Relaxed structures: Pt(111) on Ga2O3(100) (β-gallia structure)

The metal film is strained to fit the substrate, and the learned potential PET-MAD placed it. DFT then relaxed the substrate's upper half and the film's two nearest planes, with the rest of the film rigid.

The substrate's slab alone (24 Ga and 36 O atoms), relaxed in r2SCAN+rVV10:
60
Lattice="0 5.7942 0 -9.0968 0 0 0 0 30.4299" pbc="T T F"
O -9.095 3.113 5.521
O -6.063 3.113 5.521
O -3.031 3.113 5.521
O -6.066 5.622 5.5
O -3.034 5.622 5.5
O -0.001 5.622 5.5
Ga -7.582 4.371 5.765
Ga -4.549 4.371 5.765
Ga -1.517 4.371 5.765
Ga -9.096 1.465 6.404
Ga -6.063 1.465 6.404
Ga -3.031 1.465 6.404
O -7.58 1.456 7.475
O -4.548 1.456 7.475
O -1.515 1.456 7.475
O -7.58 4.403 7.658
O -4.548 4.403 7.658
O -1.515 4.403 7.658
Ga -6.064 4.366 8.669
Ga -3.031 4.366 8.669
Ga 0.001 4.366 8.669
Ga -7.581 1.556 9.451
Ga -4.548 1.556 9.451
Ga -1.516 1.556 9.451
O -6.064 2.764 9.529
O -3.032 2.764 9.529
O 0 2.764 9.529
O -6.064 0.158 9.618
O -3.032 0.158 9.618
O 0 0.158 9.618
O -7.582 1.33 11.445
O -4.55 1.33 11.445
O -1.518 1.33 11.445
O -7.582 4.547 11.51
O -4.55 4.547 11.51
O -1.518 4.547 11.51
Ga -6.066 5.748 11.637
Ga -3.034 5.748 11.637
Ga -0.002 5.748 11.637
Ga -7.582 2.939 12.362
Ga -4.55 2.939 12.362
Ga -1.517 2.939 12.362
O -6.066 2.902 13.379
O -3.034 2.902 13.379
O -0.001 2.902 13.379
O -6.068 0.045 13.585
O -3.035 0.045 13.585
O -0.003 0.045 13.585
Ga -7.584 0.032 14.648
Ga -4.552 0.032 14.648
Ga -1.519 0.032 14.648
Ga -6.067 2.922 15.269
Ga -3.035 2.922 15.269
Ga -0.003 2.922 15.269
O -7.583 1.672 15.533
O -4.551 1.672 15.533
O -1.519 1.672 15.533
O -7.583 4.178 15.514
O -4.551 4.178 15.514
O -1.519 4.178 15.514

The strained film alone (32 Pt atoms), relaxed in r2SCAN+rVV10:
32
Lattice="0 5.7942 0 -9.0968 0 0 0 0 30.4299" pbc="T T F"
Pt -7.864 0.232 17.806
Pt -3.315 0.232 17.806
Pt -5.589 1.68 17.806
Pt -1.041 1.68 17.806
Pt -7.864 3.129 17.806
Pt -3.315 3.129 17.806
Pt -5.589 4.578 17.806
Pt -1.041 4.578 17.806
Pt -6.265 0.235 20.07
Pt -1.716 0.235 20.07
Pt -8.539 1.683 20.07
Pt -3.99 1.683 20.07
Pt -6.265 3.132 20.07
Pt -1.716 3.132 20.07
Pt -8.539 4.58 20.07
Pt -3.99 4.58 20.07
Pt -4.699 0.237 22.314
Pt -0.15 0.237 22.314
Pt -6.973 1.686 22.314
Pt -2.425 1.686 22.314
Pt -4.699 3.135 22.314
Pt -0.15 3.135 22.314
Pt -6.973 4.583 22.314
Pt -2.425 4.583 22.314
Pt -7.731 0.237 24.581
Pt -3.183 0.237 24.581
Pt -5.457 1.686 24.581
Pt -0.908 1.686 24.581
Pt -7.731 3.135 24.581
Pt -3.183 3.135 24.581
Pt -5.457 4.583 24.581
Pt -0.908 4.583 24.581
